Relaxed structures: I4/mmm SrO2(001) on Fm-3m LiI(110)

6 cells of SrO2(001) on 3 of LiI(110), with [100] along [1-1-2]; the film is strained by +3.5% and −2.4% in the plane and −0.1% along its normal. The learned potential PET-MAD placed the film on the substrate, for up to three pairs of terminations. DFT then relaxed up to 6 Å on each side of the interface, with the rest of the substrate held and the rest of the film rigid, and the same atoms of each slab alone.

The interface (27 I, 27 Li, 72 O and 36 Sr atoms), relaxed in r2SCAN+rVV10:
162
Lattice="4.2215 5.9701 0 -8.443 5.9701 0 0 0 50.4" pbc="T T F"
I -4.214 2.985 6.521
I 0.007 2.985 6.521
I -4.214 8.955 6.521
Li 0.002 0.009 6.949
Li -4.22 5.979 6.949
Li 0.002 5.98 6.949
Li -2.101 2.995 8.445
Li -6.322 8.965 8.445
Li -2.101 8.965 8.445
I -6.33 5.973 8.73
I -2.108 5.973 8.73
I 2.113 5.973 8.73
I -0.002 2.979 10.774
I -4.223 8.949 10.774
I -0.002 8.949 10.774
Li 0.001 0.003 10.861
Li -4.221 5.973 10.861
Li 0.001 5.973 10.861
Li -2.111 2.985 12.859
Li 2.111 2.985 12.859
I -6.332 5.97 12.859
I -2.111 5.97 12.859
I 2.111 5.97 12.859
Li -2.111 8.955 12.859
Li 0 0 14.97
I -4.221 2.985 14.97
I 0 2.985 14.97
Li -4.221 5.97 14.97
Li 0 5.97 14.97
I -4.221 8.955 14.97
Li -2.111 2.985 17.081
Li 2.111 2.985 17.081
I -6.332 5.97 17.081
I -2.111 5.97 17.081
I 2.111 5.97 17.081
Li -2.111 8.955 17.081
I 0.003 2.991 19.146
Li 0.01 5.971 19.096
I -0.005 8.944 19.147
I -4.213 8.955 19.137
Li -8.371 5.962 19.177
Li -4.281 5.981 19.173
Li -2.12 2.956 21.296
I 2.195 5.95 21.262
I -2.197 5.953 21.292
Li -6.357 8.878 21.259
Li -2.063 9.043 21.281
I -6.305 5.975 21.423
Li 0.01 5.947 22.819
I -0.001 2.996 23.229
I 0.015 8.851 23.24
I -4.217 9.003 23.171
Li 4.143 5.866 23.615
Li -3.969 6.243 23.631
O -3.777 6.508 25.589
O -4.396 11.509 25.601
O -0.949 4.612 25.845
O 1.231 7.456 25.861
O -6.565 8.501 25.883
O -1.605 9.542 25.889
Sr -0.561 2.123 26.527
Sr -3.387 3.979 26.522
Sr -4.087 9.019 26.47
Sr 1.528 5.01 26.603
Sr -6.2 6.036 26.638
Sr -1.246 7.067 26.59
O -3.717 6.453 27.086
O -4.457 11.59 27.098
O -0.912 4.59 27.343
O 1.193 7.504 27.356
O -6.481 8.519 27.376
O -1.705 9.532 27.382
O -0.56 2.026 29.107
O -3.388 4.087 29.107
O 1.583 5.054 29.113
O -6.195 6.042 29.114
O -1.314 7.025 29.112
O -4.088 9.021 29.105
Sr -0.921 4.542 29.836
Sr 1.197 7.534 29.839
Sr -6.546 8.53 29.845
Sr -1.621 9.514 29.844
Sr -3.734 6.539 29.867
Sr -4.432 11.505 29.865
O -0.563 2.055 30.595
O -3.378 4.045 30.595
O 1.547 5.04 30.595
O -6.192 6.035 30.595
O -1.267 7.03 30.595
O -4.081 9.02 30.595
O -0.916 4.543 32.415
O -3.73 6.534 32.415
O 1.195 7.529 32.415
O -6.545 8.524 32.415
O -1.619 9.519 32.415
O -4.434 11.509 32.415
Sr -0.563 2.056 33.164
Sr -3.377 4.046 33.164
Sr 1.548 5.041 33.164
Sr -6.192 6.036 33.164
Sr -1.267 7.031 33.164
Sr -4.081 9.021 33.164
O -0.915 4.543 33.913
O -3.729 6.533 33.913
O 1.196 7.528 33.913
O -6.544 8.523 33.913
O -1.619 9.518 33.913
O -4.433 11.508 33.913
O -0.564 2.056 35.734
O -3.378 4.046 35.734
O 1.547 5.041 35.734
O -6.193 6.036 35.734
O -1.268 7.031 35.734
O -4.082 9.021 35.734
Sr -0.915 4.544 36.483
Sr -3.729 6.534 36.483
Sr 1.196 7.529 36.483
Sr -6.544 8.524 36.483
Sr -1.618 9.519 36.483
Sr -4.433 11.509 36.483
O -0.563 2.055 37.232
O -3.378 4.045 37.232
O 1.547 5.04 37.232
O -6.192 6.035 37.232
O -1.267 7.03 37.232
O -4.081 9.02 37.232
O -0.916 4.543 39.052
O -3.73 6.534 39.052
O 1.195 7.529 39.052
O -6.545 8.524 39.052
O -1.619 9.519 39.052
O -4.434 11.509 39.052
Sr -0.571 2.057 39.792
Sr -3.385 4.047 39.792
Sr 1.54 5.042 39.792
Sr -6.2 6.037 39.792
Sr -1.275 7.032 39.792
Sr -4.089 9.022 39.792
O -0.926 4.547 40.542
O -3.741 6.537 40.542
O 1.185 7.532 40.542
O -6.555 8.527 40.542
O -1.63 9.522 40.542
O -4.444 11.512 40.542
O -0.567 2.054 42.37
O -3.381 4.045 42.37
O 1.544 5.04 42.37
O -6.196 6.035 42.37
O -1.271 7.03 42.37
O -4.085 9.02 42.37
Sr -0.92 4.539 43.081
Sr -3.734 6.529 43.081
Sr 1.191 7.524 43.081
Sr -6.548 8.519 43.081
Sr -1.623 9.514 43.081
Sr -4.438 11.505 43.081
O -0.568 2.049 43.878
O -3.383 4.039 43.878
O 1.542 5.035 43.878
O -6.197 6.029 43.878
O -1.272 7.025 43.878
O -4.086 9.014 43.878

The strained slab of I4/mmm SrO2(001) alone (72 O and 36 Sr atoms), relaxed in r2SCAN+rVV10:
108
Lattice="4.2215 5.9701 0 -8.443 5.9701 0 0 0 32" pbc="T T F"
O -0.91 4.538 6.964
O -3.725 6.528 6.964
O 1.2 7.524 6.964
O -6.538 8.52 6.964
O -1.615 9.514 6.964
O -4.428 11.505 6.964
Sr -0.559 2.052 7.763
Sr -3.373 4.042 7.764
Sr 1.552 5.037 7.764
Sr -6.187 6.032 7.763
Sr -1.262 7.027 7.763
Sr -4.077 9.017 7.764
O -0.911 4.541 8.465
O -3.726 6.531 8.465
O 1.2 7.526 8.465
O -6.541 8.52 8.465
O -1.614 9.516 8.465
O -4.429 11.505 8.465
O -0.562 2.058 10.287
O -3.377 4.047 10.287
O 1.548 5.044 10.287
O -6.191 6.038 10.287
O -1.267 7.033 10.287
O -4.081 9.024 10.287
Sr -0.912 4.541 11.024
Sr -3.726 6.531 11.024
Sr 1.199 7.526 11.024
Sr -6.54 8.522 11.024
Sr -1.615 9.516 11.024
Sr -4.429 11.507 11.024
O -0.557 2.05 11.771
O -3.371 4.04 11.771
O 1.554 5.036 11.771
O -6.185 6.031 11.771
O -1.26 7.026 11.771
O -4.075 9.016 11.771
O -0.909 4.539 13.592
O -3.724 6.529 13.592
O 1.201 7.524 13.592
O -6.538 8.519 13.592
O -1.613 9.514 13.592
O -4.427 11.504 13.592
Sr -0.557 2.051 14.341
Sr -3.371 4.041 14.341
Sr 1.554 5.036 14.341
Sr -6.185 6.031 14.341
Sr -1.26 7.026 14.341
Sr -4.075 9.016 14.341
O -0.909 4.538 15.09
O -3.723 6.528 15.09
O 1.202 7.523 15.09
O -6.537 8.518 15.09
O -1.612 9.513 15.09
O -4.427 11.503 15.09
O -0.558 2.051 16.91
O -3.372 4.041 16.91
O 1.553 5.036 16.91
O -6.186 6.031 16.91
O -1.261 7.026 16.91
O -4.076 9.016 16.91
Sr -0.909 4.539 17.66
Sr -3.723 6.529 17.66
Sr 1.202 7.524 17.66
Sr -6.537 8.519 17.66
Sr -1.612 9.514 17.66
Sr -4.426 11.504 17.66
O -0.557 2.05 18.409
O -3.371 4.04 18.409
O 1.554 5.036 18.409
O -6.185 6.031 18.409
O -1.26 7.026 18.409
O -4.075 9.016 18.409
O -0.909 4.539 20.229
O -3.724 6.529 20.229
O 1.201 7.524 20.229
O -6.538 8.519 20.229
O -1.613 9.514 20.229
O -4.427 11.504 20.229
Sr -0.565 2.052 20.968
Sr -3.379 4.042 20.968
Sr 1.546 5.037 20.968
Sr -6.193 6.032 20.968
Sr -1.268 7.027 20.968
Sr -4.082 9.017 20.968
O -0.92 4.543 21.719
O -3.734 6.533 21.719
O 1.191 7.528 21.719
O -6.549 8.523 21.719
O -1.623 9.518 21.719
O -4.438 11.508 21.719
O -0.561 2.05 23.547
O -3.375 4.04 23.547
O 1.55 5.035 23.547
O -6.189 6.03 23.547
O -1.264 7.025 23.547
O -4.079 9.015 23.547
Sr -0.913 4.535 24.257
Sr -3.728 6.525 24.257
Sr 1.198 7.52 24.257
Sr -6.542 8.515 24.257
Sr -1.617 9.51 24.257
Sr -4.431 11.5 24.257
O -0.562 2.045 25.054
O -3.376 4.035 25.054
O 1.549 5.03 25.054
O -6.19 6.025 25.054
O -1.265 7.02 25.054
O -4.08 9.01 25.054
